Relaxed structures: Pm-3m MgAg(110) on Im-3m W(110)

4 cells of MgAg(110) on 9 of W(110), with [1-1-2] along [1-15]; the film is strained by +2.0% and +2.0% in the plane and −1.1% along its normal. The learned potential PET-MAD placed the film on the substrate, for up to three pairs of terminations. DFT then relaxed up to 6 Å on each side of the interface, with the rest of the substrate held and the rest of the film rigid, and the same atoms of each slab alone.

The interface (20 Ag, 20 Mg and 54 W atoms), relaxed in r2SCAN+rVV10:
94
Lattice="-2.7356 -7.7376 0 8.2069 0 0 0 0 35.84" pbc="T T F"
W -1.823 -6.445 6.582
W 0.913 -6.445 6.582
W 3.648 -6.445 6.582
W 0.001 -3.866 6.582
W 2.737 -3.866 6.582
W 5.472 -3.866 6.582
W 1.825 -1.287 6.582
W 4.56 -1.287 6.582
W 7.296 -1.287 6.582
W -2.734 -7.736 8.733
W 0.001 -7.736 8.733
W 2.737 -7.736 8.733
W -0.911 -5.157 8.733
W 1.825 -5.157 8.733
W 4.561 -5.157 8.733
W 0.913 -2.578 8.733
W 3.649 -2.578 8.733
W 6.384 -2.578 8.733
W -1.824 -6.448 10.961
W 0.912 -6.448 10.961
W 3.647 -6.448 10.961
W 0 -3.869 10.961
W 2.736 -3.869 10.961
W 5.471 -3.869 10.961
W 1.824 -1.29 10.961
W 4.559 -1.29 10.961
W 7.295 -1.29 10.961
W 2.734 -7.735 13.196
W 5.47 -7.737 13.192
W -0.908 -5.157 13.197
W 1.82 -5.159 13.195
W 4.56 -5.157 13.194
W 0.912 -2.577 13.195
W 3.647 -2.582 13.193
W 6.384 -2.582 13.194
W 2.736 0 13.193
W -1.822 -6.441 15.426
W 3.639 -6.447 15.427
W 0.001 -3.867 15.449
W 2.734 -3.872 15.431
W 5.475 -3.871 15.422
W 1.823 -1.292 15.426
W 4.561 -1.293 15.428
W 7.296 -1.288 15.423
W 0.909 -6.45 15.451
W 2.732 -7.721 17.615
W -0.924 -5.18 17.64
W 4.56 -5.155 17.637
W 3.669 -2.578 17.604
W 6.401 -2.586 17.647
W 2.714 -0.046 17.643
W 8.184 -0.005 17.575
W 1.825 -5.123 17.661
W 0.938 -2.554 17.66
Mg -1.95 -6.599 20.031
Ag 0.768 -6.435 19.969
Ag 3.547 -6.413 20.024
Mg -0.053 -3.926 20.027
Ag 5.46 -3.864 20.023
Ag 7.509 -1.325 19.985
Mg 4.644 -1.212 20.027
Mg 2.773 -3.661 20.072
Mg 1.587 -1.14 22.123
Ag -0.941 -5.844 22.441
Mg 4.396 -5.035 22.418
Mg 1.7 -6.989 22.459
Ag 1.51 -4.045 22.502
Mg 6.916 -2.905 22.458
Ag 4.153 -2.255 22.493
Ag 7.168 -0.077 22.453
Mg 5.679 -6.904 24.771
Ag 2.944 -5.937 24.771
Mg 0.208 -4.97 24.771
Ag 5.679 -4.002 24.771
Mg 2.944 -3.035 24.771
Ag 0.208 -2.068 24.771
Mg 5.679 -1.101 24.771
Ag 2.944 -0.134 24.771
Mg 1.579 -6.904 27.008
Mg 4.314 -4.97 27.008
Mg 7.05 -3.035 27.008
Mg 1.579 -1.101 27.008
Ag -1.158 -5.938 27.073
Ag 1.577 -4.004 27.073
Ag 4.313 -2.069 27.073
Ag 7.049 -0.135 27.073
Ag 2.95 -5.939 29.191
Ag 5.685 -4.005 29.191
Ag 0.214 -2.07 29.191
Ag 2.95 -0.136 29.191
Mg 5.684 -6.906 29.375
Mg 0.212 -4.971 29.375
Mg 2.948 -3.037 29.375
Mg 5.684 -1.103 29.375

The strained slab of Pm-3m MgAg(110) alone (20 Ag and 20 Mg atoms), relaxed in r2SCAN+rVV10:
40
Lattice="-2.7356 -7.7376 0 8.2069 0 0 0 0 22.4" pbc="T T F"
Mg 5.68 -6.907 6.428
Mg 0.208 -4.971 6.429
Mg 2.942 -3.037 6.428
Mg 5.679 -1.103 6.429
Ag 2.946 -5.938 6.688
Ag 5.675 -4.007 6.689
Ag 0.207 -2.071 6.69
Ag 2.946 -0.134 6.689
Ag -1.161 -5.937 8.812
Ag 1.573 -4.001 8.814
Ag 4.309 -2.068 8.812
Ag 7.046 -0.135 8.812
Mg 1.575 -6.903 8.901
Mg 4.309 -4.97 8.902
Mg 7.044 -3.036 8.9
Mg 1.574 -1.1 8.9
Mg 5.676 -6.902 11.204
Ag 2.94 -5.935 11.204
Mg 0.204 -4.968 11.204
Ag 5.675 -4.001 11.204
Mg 2.94 -3.033 11.204
Ag 0.204 -2.066 11.204
Mg 5.675 -1.099 11.204
Ag 2.94 -0.132 11.204
Mg 1.575 -6.902 13.441
Mg 4.31 -4.968 13.441
Mg 7.046 -3.034 13.441
Mg 1.575 -1.099 13.441
Ag -1.162 -5.936 13.505
Ag 1.574 -4.002 13.505
Ag 4.309 -2.068 13.505
Ag 7.045 -0.133 13.505
Ag 2.946 -5.937 15.624
Ag 5.681 -4.003 15.624
Ag 0.21 -2.068 15.624
Ag 2.946 -0.134 15.624
Mg 5.68 -6.904 15.808
Mg 0.208 -4.97 15.808
Mg 2.944 -3.035 15.808
Mg 5.68 -1.101 15.808
